Relaxed surfaces of Ti2InB2 (P-6m2)

Miller indices refer to the conventional cell with roughly a = 3.1 Å, c = 7.9 Å. A slab's termination, or an adsorbate's site, needn't be the most stable one. Unless it was free, the lattice is the bulk crystal's, which may come from another functional.

A (10-12) slab (12 B, 6 In and 12 Ti atoms), relaxed in r2SCAN with the first 10 atoms held:
30
Lattice="3.0712 0 0 0 9.5215 0 0 0 26.465" pbc="T T F"
B 0 8.834 11.762
Ti 1.536 1.077 11.882
Ti 0 6.574 12.378
In 0 3.578 12.497
B 1.536 8.338 12.497
B 1.536 7.348 13.968
Ti 0 9.112 14.087
Ti 1.536 5.088 14.584
In 1.536 2.092 14.703
B 0 6.852 14.703
B 0 2.391 7.49
Ti 1.536 3.98 7.477
In 0 6.579 7.818
B 1.536 1.787 8.026
Ti 0 0.045 8.065
B 1.536 0.847 9.585
Ti 0 2.581 9.717
Ti 1.536 8.099 10.109
In 1.536 5.132 10.219
B 0 0.326 10.303
B 0 5.846 16.17
Ti 1.536 7.609 16.31
Ti 0 3.587 16.75
B 1.536 5.354 16.906
In 0 0.576 16.997
B 1.536 4.392 18.419
Ti 0 6.163 18.446
Ti 1.536 2.242 19.004
B 0 3.845 18.998
In 1.536 8.648 19.316

A (0001) slab (4 B, 2 In and 4 Ti atoms), relaxed in r2SCAN with the first 4 atoms held:
10
Lattice="3.0712 0 0 -1.5356 2.6598 0 0 0 28.0757" pbc="T T F"
In 0 0 12.829
Ti 0 1.773 15.247
B 0 0 16.777
B 1.536 0.887 16.777
Ti 0 1.773 7.366
B 0 0 8.88
B 1.536 0.887 8.894
Ti 0 1.773 10.412
Ti 0 1.773 18.31
In 0 0 20.74

A (11-20) slab (14 B, 7 In and 14 Ti atoms), relaxed in r2SCAN:
35
Lattice="5.3195 0 0 0 7.8969 0 0 0 23.9137" pbc="T T F"
In 2.787 0 7.333
Ti 4.394 2.543 7.369
B 0.874 3.948 7.406
B 2.627 3.948 7.425
Ti 4.394 5.354 7.369
In 0.086 0 8.713
Ti 1.764 2.432 8.857
B 3.535 3.948 8.92
B 5.299 3.948 8.91
Ti 1.764 5.465 8.857
In 2.676 0 10.407
Ti 4.424 2.41 10.431
B 0.877 3.948 10.429
B 2.646 3.948 10.432
Ti 4.424 5.487 10.431
In 0.013 0 11.957
Ti 1.761 2.416 11.957
B 3.539 3.948 11.957
B 5.308 3.948 11.957
Ti 1.761 5.481 11.957
In 2.676 0 13.507
Ti 4.424 2.41 13.483
B 0.877 3.948 13.485
B 2.646 3.948 13.481
Ti 4.424 5.487 13.483
B 3.535 3.948 14.993
B 5.299 3.948 15.004
Ti 1.764 2.432 15.056
Ti 1.764 5.465 15.056
In 0.086 0 15.201
Ti 4.394 2.543 16.544
B 0.874 3.948 16.508
B 2.627 3.948 16.489
Ti 4.394 5.354 16.544
In 2.787 0 16.581

A (10-11) slab (12 B, 6 In and 12 Ti atoms), relaxed in r2SCAN with the first 10 atoms held:
30
Lattice="3.0712 0 0 1.5356 8.3328 0 0 0 28.9152" pbc="T T F"
In 1.536 6.635 12.391
Ti 3.071 4.06 12.46
B 1.536 2.327 12.811
B 3.071 2.044 13.652
Ti 1.536 0.311 14.003
In 3.071 5.786 14.912
Ti 1.536 3.211 14.98
B 3.071 1.478 15.332
B 1.536 1.195 16.172
Ti 1.536 7.795 16.524
In 1.536 8.308 7.311
Ti 3.071 5.705 7.45
B 1.536 4.225 7.899
B 3.071 3.774 8.588
Ti 1.536 2.041 8.925
In 3.071 7.499 9.862
Ti 1.536 4.935 10.006
B 3.071 3.189 10.28
B 1.536 2.891 11.113
Ti 3.071 1.167 11.46
Ti 3.071 2.359 17.525
In 1.536 4.889 17.555
B 1.536 0.622 17.839
B 3.071 0.347 18.675
Ti 3.071 6.943 19.015
Ti 1.536 1.538 19.925
In 3.071 4.05 20.257
B 1.536 8.208 20.408
B 3.071 7.81 21.114
Ti 1.536 6.278 21.444

A (10-17) slab (20 B, 10 In and 20 Ti atoms), relaxed in r2SCAN with the first 23 atoms held:
50
Lattice="3.0712 0 0 1.5356 20.2238 0 0 0 27.36" pbc="T T F"
In 1.536 10.429 11.504
Ti 3.071 3.772 11.701
B 1.536 20.133 11.677
Ti 3.071 15.455 12
B 3.071 19.317 12.024
In 3.071 7.981 12.543
Ti 1.536 1.323 12.74
B 3.071 17.685 12.716
Ti 1.536 13.006 13.038
B 1.536 16.868 13.062
In 1.536 5.532 13.581
B 1.536 15.236 13.755
Ti 1.536 19.098 13.779
Ti 3.071 10.557 14.077
B 3.071 14.42 14.101
In 3.071 3.084 14.62
B 3.071 12.787 14.793
Ti 3.071 16.65 14.817
Ti 1.536 8.109 15.115
B 1.536 11.971 15.139
In 1.536 0.635 15.659
B 1.536 10.339 15.832
Ti 1.536 14.201 15.856
In 3.071 0.248 7.229
In 3.071 17.921 8.34
Ti 3.071 2.559 8.958
In 1.536 15.399 9.391
B 3.071 4.829 9.744
Ti 1.536 0.167 9.923
B 1.536 4.021 9.871
In 3.071 12.9 10.444
Ti 1.536 6.142 10.628
B 1.536 2.378 10.675
B 3.071 1.552 10.999
Ti 1.536 17.904 10.965
Ti 3.071 5.712 16.1
B 3.071 9.536 16.181
In 1.536 18.263 16.838
B 3.071 7.905 16.864
Ti 3.071 11.755 16.884
Ti 1.536 3.239 17.107
B 1.536 7.1 17.205
B 1.536 5.444 17.831
Ti 1.536 9.312 17.918
B 3.071 4.625 18.165
Ti 3.071 0.868 18.257
B 3.071 2.998 18.914
Ti 3.071 6.799 18.943
B 1.536 2.22 19.113
Ti 1.536 4.473 19.875

A (0001) slab (8 B, 4 In and 8 Ti atoms), relaxed in r2SCAN:
20
Lattice="3.0712 0 0 0 5.3195 0 0 0 30.4938" pbc="T T F"
In 0 4.498 7.405
Ti 0 1.86 9.749
Ti 1.536 4.526 9.796
B 0 0.093 11.301
B 1.536 0.98 11.303
B 1.536 2.747 11.29
B 0 3.633 11.313
Ti 0 1.862 12.826
Ti 1.536 4.526 12.834
In 0 0.096 15.249
In 1.536 2.756 15.244
Ti 0 1.866 17.66
Ti 1.536 4.521 17.668
B 0 0.087 19.204
B 1.536 0.974 19.18
B 1.536 2.753 19.193
B 0 3.639 19.191
Ti 0 1.866 20.697
Ti 1.536 4.519 20.744
In 1.536 1.838 23.089

A (20-23) slab (18 B, 9 In and 18 Ti atoms), relaxed in r2SCAN with the first 19 atoms held:
45
Lattice="3.0712 0 0 1.5356 17.695 0 0 0 25.1898" pbc="T T F"
B 3.071 1.125 10.617
Ti 3.071 17.055 10.718
Ti 1.536 11.539 10.911
B 3.071 9.773 11.012
In 3.071 14.097 11.21
B 1.536 9.373 11.804
Ti 3.071 7.608 11.905
Ti 1.536 2.092 12.098
B 3.071 0.326 12.199
In 3.071 4.65 12.397
B 3.071 17.621 12.991
Ti 1.536 15.855 13.092
Ti 3.071 10.339 13.285
B 1.536 8.574 13.386
In 1.536 12.898 13.584
B 3.071 8.174 14.178
Ti 1.536 6.408 14.279
Ti 3.071 0.892 14.472
B 3.071 16.822 14.573
Ti 1.536 4.364 7.359
B 3.071 2.796 7.574
In 3.071 6.984 7.611
B 1.536 2.274 8.196
Ti 3.071 0.554 8.45
Ti 3.071 12.668 8.548
In 1.536 15.263 8.65
B 1.536 11.12 8.751
B 3.071 10.571 9.371
Ti 1.536 8.811 9.515
Ti 3.071 3.286 9.758
B 1.536 1.545 9.851
In 1.536 5.839 10.017
In 1.536 3.442 14.878
Ti 3.071 14.666 15.431
B 1.536 16.443 15.354
Ti 1.536 9.165 15.588
B 3.071 7.418 15.82
In 3.071 11.641 16.189
B 1.536 6.948 16.466
Ti 3.071 5.352 16.658
Ti 3.071 17.452 16.775
B 1.536 15.72 16.993
In 3.071 2.307 17.353
B 3.071 15.223 17.632
Ti 1.536 13.658 17.735

A (20-25) slab (22 B, 11 In and 22 Ti atoms), relaxed in r2SCAN with the first 20 atoms held:
55
Lattice="3.0712 0 0 1.5356 20.6471 0 0 0 25.551" pbc="T T F"
Ti 1.536 7.319 10.773
B 3.071 9.061 11.08
B 1.536 19.099 11.419
In 1.536 13.794 11.589
Ti 1.536 0.194 11.727
Ti 1.536 16.786 11.79
B 3.071 18.528 12.097
B 3.071 7.919 12.436
In 3.071 2.614 12.606
Ti 1.536 9.661 12.744
Ti 3.071 5.606 12.807
B 1.536 7.348 13.115
B 3.071 17.386 13.454
In 3.071 12.081 13.623
Ti 3.071 15.073 13.824
Ti 1.536 19.128 13.761
B 1.536 16.815 14.132
B 1.536 6.206 14.471
In 1.536 0.901 14.64
Ti 3.071 7.947 14.778
In 1.536 17.431 7.312
B 3.071 1.986 7.521
Ti 1.536 3.56 7.658
Ti 1.536 20.267 7.806
B 1.536 1.329 7.997
In 3.071 6.087 8.295
B 3.071 11.409 8.511
Ti 1.536 12.983 8.678
Ti 3.071 9.018 8.835
B 1.536 10.75 8.984
B 1.536 0.213 9.424
In 3.071 15.51 9.381
Ti 3.071 18.534 9.726
Ti 3.071 1.923 9.751
B 1.536 20.266 10.079
B 1.536 9.648 10.432
In 1.536 4.398 10.505
Ti 3.071 11.362 10.747
Ti 1.536 3.9 14.791
B 3.071 5.633 15.142
B 1.536 15.655 15.467
In 1.536 10.334 15.75
Ti 1.536 13.35 15.822
Ti 3.071 17.389 15.82
B 3.071 15.084 16.139
B 3.071 4.5 16.54
Ti 1.536 6.255 16.769
Ti 3.071 2.289 16.863
In 1.536 19.777 16.851
B 1.536 3.884 17.049
B 3.071 13.984 17.551
Ti 1.536 15.737 17.724
In 3.071 8.636 17.889
Ti 3.071 11.786 17.917
B 1.536 13.393 18.085

A (10-17) slab (20 B, 10 In and 20 Ti atoms), relaxed in r2SCAN with the first 22 atoms held:
50
Lattice="3.0712 0 0 1.5356 20.2238 0 0 0 26.6676" pbc="T T F"
B 1.536 15.236 11.182
Ti 1.536 19.098 11.206
Ti 3.071 10.557 11.504
B 3.071 14.42 11.528
In 3.071 3.084 12.048
B 3.071 12.787 12.221
Ti 3.071 16.65 12.245
Ti 1.536 8.109 12.543
B 1.536 11.971 12.567
In 1.536 0.635 13.086
B 1.536 10.339 13.259
Ti 1.536 14.201 13.283
Ti 3.071 5.66 13.581
B 3.071 9.523 13.605
In 1.536 18.41 14.125
B 3.071 7.89 14.298
Ti 3.071 11.752 14.322
Ti 1.536 3.212 14.62
B 1.536 7.074 14.644
In 3.071 15.962 15.163
B 1.536 5.442 15.336
Ti 1.536 9.304 15.36
Ti 1.536 0.057 7.451
B 1.536 2.33 8.238
B 3.071 1.533 8.382
Ti 1.536 17.958 8.395
Ti 3.071 3.663 9.078
B 1.536 20.14 9.161
Ti 3.071 15.45 9.441
B 3.071 19.313 9.481
In 3.071 8.19 9.88
Ti 1.536 1.294 10.217
B 3.071 17.675 10.155
Ti 1.536 13.02 10.465
B 1.536 16.863 10.484
In 1.536 5.563 10.867
Ti 3.071 0.774 15.623
B 3.071 4.634 15.666
In 1.536 13.403 16.247
B 3.071 2.992 16.334
Ti 3.071 6.847 16.4
B 1.536 2.181 16.681
Ti 3.071 18.691 16.759
In 3.071 10.867 17.347
Ti 1.536 4.374 17.413
B 1.536 0.574 17.465
B 1.536 20.02 17.661
Ti 3.071 2.074 18.391
In 1.536 8.269 18.465
In 3.071 5.573 19.54

A (10-16) slab (18 B, 9 In and 18 Ti atoms), relaxed in r2SCAN with the first 20 atoms held:
45
Lattice="3.0712 0 0 0 17.8055 0 0 0 27.0814" pbc="T T F"
Ti 0 4.019 11.474
B 0 0.162 11.675
In 0 8.27 12.069
B 1.536 17.173 12.069
Ti 1.536 13.316 12.27
Ti 1.536 1.635 12.654
B 1.536 15.584 12.855
In 1.536 5.886 13.248
B 0 14.789 13.248
Ti 0 10.932 13.449
Ti 0 17.057 13.833
B 0 13.2 14.035
In 0 3.502 14.428
B 1.536 12.405 14.428
Ti 1.536 8.548 14.629
Ti 1.536 14.673 15.013
B 1.536 10.816 15.214
In 1.536 1.118 15.607
B 0 10.021 15.607
Ti 0 6.164 15.809
In 0 0.244 7.212
In 1.536 15.57 8.471
Ti 0 2.649 8.806
B 0 4.961 9.459
B 1.536 4.161 9.633
In 0 13.117 9.665
Ti 1.536 0.318 9.909
Ti 1.536 6.324 10.266
B 1.536 2.568 10.531
B 0 1.762 10.902
In 1.536 10.707 10.867
Ti 0 15.702 11.095
Ti 0 12.29 16.193
B 0 8.429 16.392
B 1.536 7.647 16.787
Ti 1.536 3.789 16.927
In 0 16.398 16.937
Ti 1.536 9.902 17.358
B 1.536 6.031 17.535
B 0 5.231 17.919
Ti 0 1.486 18.197
Ti 0 7.454 18.548
B 0 3.644 18.756
B 1.536 2.879 18.99
Ti 1.536 5.176 19.627

A (20-25) slab (22 B, 11 In and 22 Ti atoms), relaxed in r2SCAN with the first 21 atoms held:
55
Lattice="3.0712 0 0 1.5356 20.6471 0 0 0 26.0596" pbc="T T F"
B 3.071 9.061 11.08
B 1.536 19.099 11.419
In 1.536 13.794 11.589
Ti 1.536 0.194 11.727
Ti 1.536 16.786 11.79
B 3.071 18.528 12.097
B 3.071 7.919 12.436
In 3.071 2.614 12.606
Ti 1.536 9.661 12.744
Ti 3.071 5.606 12.807
B 1.536 7.348 13.115
B 3.071 17.386 13.454
In 3.071 12.081 13.623
Ti 3.071 15.073 13.824
Ti 1.536 19.128 13.761
B 1.536 16.815 14.132
B 1.536 6.206 14.471
In 1.536 0.901 14.64
Ti 1.536 3.893 14.842
Ti 3.071 7.947 14.778
B 3.071 5.635 15.149
B 3.071 1.936 7.511
Ti 1.536 3.521 7.657
Ti 1.536 20.215 7.826
B 1.536 1.299 8.002
In 3.071 6.069 8.283
B 3.071 11.432 8.518
Ti 1.536 13.008 8.684
Ti 3.071 9.031 8.836
B 1.536 10.77 8.989
B 1.536 0.201 9.425
In 3.071 15.54 9.378
Ti 3.071 1.917 9.748
Ti 3.071 18.539 9.743
B 1.536 20.258 10.081
B 1.536 9.664 10.433
In 1.536 4.397 10.506
Ti 1.536 7.349 10.718
Ti 3.071 11.367 10.752
B 1.536 15.655 15.484
In 1.536 10.327 15.751
Ti 1.536 13.343 15.81
Ti 3.071 17.393 15.793
B 3.071 15.079 16.157
B 3.071 4.524 16.568
Ti 1.536 6.273 16.773
In 1.536 19.815 16.779
Ti 3.071 2.324 16.893
B 1.536 3.911 17.091
B 3.071 13.954 17.546
Ti 1.536 15.704 17.782
In 3.071 8.644 17.891
Ti 3.071 11.757 17.924
B 1.536 13.34 18.066
In 3.071 17.983 18.849

A (10-13) slab (12 B, 6 In and 12 Ti atoms), relaxed in r2SCAN with the first 10 atoms held:
30
Lattice="3.0712 0 0 1.5356 11.2263 0 0 0 24.9902" pbc="T T F"
In 1.536 7.445 11.092
B 3.071 1.517 11.404
Ti 1.536 10.407 11.563
Ti 1.536 3.224 11.868
B 1.536 0.887 12.027
In 3.071 5.555 12.963
B 3.071 10.853 13.275
Ti 3.071 8.516 13.434
Ti 3.071 1.333 13.739
B 1.536 10.223 13.898
In 3.071 0.222 7.153
B 3.071 5.383 7.838
Ti 3.071 2.997 7.911
Ti 1.536 6.93 8.13
B 1.536 4.682 8.249
In 3.071 9.365 9.054
B 1.536 3.443 9.573
Ti 1.536 1.103 9.668
Ti 3.071 5.114 10.053
B 3.071 2.795 10.175
In 1.536 3.612 14.928
B 1.536 8.944 15.121
Ti 1.536 6.615 15.271
Ti 3.071 10.636 15.633
B 3.071 8.312 15.739
In 3.071 1.638 16.932
B 3.071 7.093 17.057
Ti 3.071 4.866 17.209
Ti 1.536 8.825 17.376
B 1.536 6.451 17.529

A (10-16) slab (18 B, 9 In and 18 Ti atoms), relaxed in r2SCAN with the first 20 atoms held:
45
Lattice="3.0712 0 0 0 17.8055 0 0 0 27.4746" pbc="T T F"
B 0 13.2 11.474
In 0 3.502 11.867
B 1.536 12.405 11.867
Ti 1.536 8.548 12.069
Ti 1.536 14.673 12.452
B 1.536 10.816 12.654
In 1.536 1.118 13.047
B 0 10.021 13.047
Ti 0 6.164 13.248
Ti 0 12.289 13.632
B 0 8.432 13.833
B 1.536 7.637 14.226
In 0 16.54 14.226
Ti 1.536 3.78 14.428
Ti 1.536 9.905 14.812
B 1.536 6.048 15.013
B 0 5.254 15.406
In 1.536 14.156 15.406
Ti 0 1.396 15.607
Ti 0 7.521 15.991
Ti 1.536 0.208 7.493
B 1.536 2.522 8.15
B 0 1.734 8.347
Ti 0 15.756 8.55
Ti 0 3.913 8.897
B 0 0.163 9.216
B 1.536 17.161 9.575
Ti 1.536 13.301 9.724
Ti 1.536 1.597 10.177
B 1.536 15.559 10.315
In 1.536 5.969 10.526
B 0 14.769 10.684
Ti 0 10.943 10.89
Ti 0 17.005 11.329
B 0 3.655 16.188
B 1.536 2.864 16.587
In 0 11.712 16.617
Ti 1.536 16.945 16.852
Ti 1.536 5.126 17.147
B 1.536 1.282 17.445
B 0 0.504 17.668
In 1.536 9.279 17.842
Ti 0 2.807 18.325
In 0 6.796 19.014
In 1.536 4.43 20.243

A (10-15) slab (16 B, 8 In and 16 Ti atoms), relaxed in r2SCAN with the first 18 atoms held:
40
Lattice="3.0712 0 0 1.5356 15.4667 0 0 0 26.6535" pbc="T T F"
Ti 3.071 4.322 11.155
Ti 1.536 13.652 11.24
In 3.071 8.606 11.424
B 3.071 0.491 11.65
B 3.071 15.196 12.103
Ti 1.536 2.035 12.513
Ti 3.071 11.365 12.598
In 1.536 6.319 12.782
B 3.071 13.671 13.008
B 1.536 12.909 13.461
Ti 1.536 15.215 13.871
Ti 1.536 9.078 13.956
In 3.071 4.032 14.14
B 1.536 11.384 14.366
B 3.071 10.622 14.819
Ti 3.071 12.928 15.229
Ti 3.071 6.791 15.314
In 1.536 1.745 15.498
In 3.071 0.226 7.201
Ti 3.071 2.753 8.601
In 3.071 13.317 8.636
B 3.071 5.108 9.075
B 1.536 4.323 9.309
Ti 1.536 6.529 9.775
Ti 1.536 0.514 9.876
In 1.536 10.975 10.025
B 1.536 2.804 10.327
B 3.071 2.029 10.758
B 3.071 9.097 15.724
B 1.536 8.347 16.179
Ti 1.536 4.509 16.612
Ti 1.536 10.644 16.583
B 1.536 6.794 17.046
In 1.536 14.796 17.013
B 3.071 6.024 17.49
Ti 3.071 8.288 17.953
Ti 3.071 2.311 18.052
B 3.071 4.505 18.444
B 1.536 3.761 18.738
Ti 1.536 6.096 19.199

A (10-14) slab (14 B, 7 In and 14 Ti atoms), relaxed in r2SCAN with the first 15 atoms held:
35
Lattice="3.0712 0 0 0 13.2495 0 0 0 26.4971" pbc="T T F"
In 0 4.707 11.221
B 0 11.331 11.221
Ti 0 0.418 11.393
Ti 0 7.572 12.106
B 0 9.908 12.278
In 1.536 2.571 12.806
B 1.536 9.196 12.806
Ti 1.536 11.532 12.978
Ti 1.536 5.436 13.691
B 1.536 7.772 13.863
In 0 0.435 14.391
B 0 7.06 14.391
Ti 0 9.396 14.563
Ti 0 3.3 15.276
B 0 5.636 15.448
Ti 1.536 0.704 7.462
B 1.536 3.094 7.705
B 0 2.355 8.035
Ti 0 4.595 8.212
Ti 0 11.908 8.917
B 0 0.958 9.163
In 1.536 6.903 9.459
B 1.536 0.226 9.664
Ti 1.536 2.543 9.868
Ti 1.536 9.697 10.542
B 1.536 12.036 10.7
B 1.536 4.919 15.977
Ti 1.536 7.237 16.129
In 1.536 11.538 16.078
Ti 1.536 1.298 16.908
B 1.536 3.515 17.101
B 0 2.79 17.461
Ti 0 5.174 17.701
In 0 9.213 17.65
In 1.536 7.113 19.294

A (22-41) slab (28 B, 14 In and 28 Ti atoms), relaxed in r2SCAN with the first 28 atoms held:
70
Lattice="5.3195 0 0 2.6598 15.8683 0 0 0 25.1648" pbc="T T F"
B 3.546 3.633 10.555
B 5.32 3.633 10.555
Ti 1.773 5.156 10.703
In 5.32 7.563 10.937
Ti 1.773 9.969 11.171
B 3.546 11.493 11.319
B 5.32 11.493 11.319
Ti 7.093 13.016 11.467
In 5.32 15.422 11.701
Ti 4.433 1.961 11.935
B 0.887 3.484 12.083
B 2.66 3.484 12.083
Ti 4.433 5.007 12.231
In 2.66 7.414 12.465
Ti 4.433 9.821 12.699
B 2.66 11.344 12.847
B 6.206 11.344 12.847
Ti 4.433 12.867 12.996
In 2.66 15.274 13.23
Ti 1.773 1.812 13.464
B 3.546 3.336 13.612
B 5.32 3.336 13.612
Ti 1.773 4.859 13.76
In 5.32 7.265 13.994
Ti 1.773 9.672 14.228
B 3.546 11.195 14.376
B 5.32 11.195 14.376
Ti 7.093 12.718 14.524
Ti 1.81 2.509 7.42
B 5.302 3.841 7.556
B 3.553 3.874 7.551
Ti 1.74 5.293 7.648
In 5.461 7.839 7.866
Ti 1.742 10.388 8.142
B 3.543 11.786 8.311
B 5.294 11.778 8.328
Ti 7.063 13.186 8.404
In 5.366 15.694 8.523
Ti 4.407 2.256 8.907
B 0.887 3.76 9.058
B 2.655 3.777 9.057
Ti 4.445 5.272 9.121
In 2.754 7.717 9.22
Ti 4.432 10.132 9.608
B 2.65 11.639 9.807
B 6.203 11.64 9.816
Ti 4.431 13.158 9.9
In 2.701 15.564 10.001
Ti 1.77 2.104 10.425
In 5.323 15.139 14.79
Ti 4.431 1.661 15.046
B 0.891 3.176 15.12
B 2.657 3.188 15.126
Ti 4.444 4.696 15.313
In 2.75 7.1 15.693
Ti 4.432 9.536 15.791
B 2.648 11.048 15.888
B 6.203 11.049 15.88
Ti 4.422 12.548 16.068
In 2.736 15.008 16.467
Ti 1.787 1.638 16.574
B 5.303 3.047 16.606
B 3.555 3.057 16.62
Ti 1.747 4.445 16.792
In 5.454 6.969 17.06
Ti 1.74 9.501 17.284
B 3.544 10.906 17.384
B 5.295 10.913 17.369
Ti 7.073 12.302 17.555
In 5.44 14.815 17.831
